Relaxed crystal structures

Sr2NiTaO6 (I4/m), relaxed in r2SCAN+U:
{"group": "I4/m", "cell": {"a": 5.508, "c": 7.981}, "sites": [["Ni", "2a", 0, 0, 0], ["Ta", "2b", 0, 0, 0.5], ["Sr", "4d", 0, 0.5, 0.25], ["O", "4e", 0, 0, 0.253], ["O", "8h", 0.2763, 0.2207, 0]]}

KNa2Ni3O6 (C2/m), relaxed in r2SCAN+U:
{"group": "C2/m", "cell": {"a": 5.413, "b": 2.855, "c": 17.342, "beta": 110.5}, "sites": [["Ni", "2a", 0, 0, 0], ["Ni", "4i", 0.9826, 0, 0.3184], ["Na", "4i", 0.4913, 0, 0.1592], ["K", "2d", 0, 0.5, 0.5], ["O", "4i", 0.7092, 0, 0.0628], ["O", "4i", 0.2735, 0, 0.2556], ["O", "4i", 0.6927, 0, 0.3806]]}

K2NaNi3O6 (C2/m), relaxed in r2SCAN+U:
{"group": "C2/m", "cell": {"a": 5.49, "b": 2.877, "c": 17.976, "beta": 110.12}, "sites": [["Ni", "2a", 0, 0, 0], ["Ni", "4i", 0.0173, 0, 0.3477], ["K", "4i", 0.5084, 0, 0.1739], ["Na", "2d", 0, 0.5, 0.5], ["O", "4i", 0.7058, 0, 0.0594], ["O", "4i", 0.3114, 0, 0.2884], ["O", "4i", 0.7219, 0, 0.4077]]}

K2NaNi3O6 (C2/m), relaxed in r2SCAN+U:
{"group": "C2/m", "cell": {"a": 5.467, "b": 2.869, "c": 17.656, "beta": 105.43}, "sites": [["Ni", "2a", 0, 0, 0], ["Ni", "4i", 0.558, 0, 0.3488], ["K", "4i", 0.4613, 0, 0.1725], ["Na", "2c", 0, 0, 0.5], ["O", "4i", 0.6901, 0, 0.0591], ["O", "4i", 0.8698, 0, 0.2887], ["O", "4i", 0.247, 0, 0.4083]]}

K2NaNi3O6 (P2/m), relaxed in r2SCAN+U:
{"group": "P2/m", "cell": {"a": 2.741, "b": 3.428, "c": 16.801, "beta": 94.38}, "sites": [["K", "2m", 0.0559, 0, 0.6716], ["Na", "1a", 0, 0, 0], ["Ni", "1f", 0, 0.5, 0.5], ["Ni", "2n", 0.1113, 0.5, 0.8433], ["O", "2n", 0.3732, 0.5, 0.0842], ["O", "2n", 0.4033, 0.5, 0.229], ["O", "2n", 0.4847, 0.5, 0.4277]]}
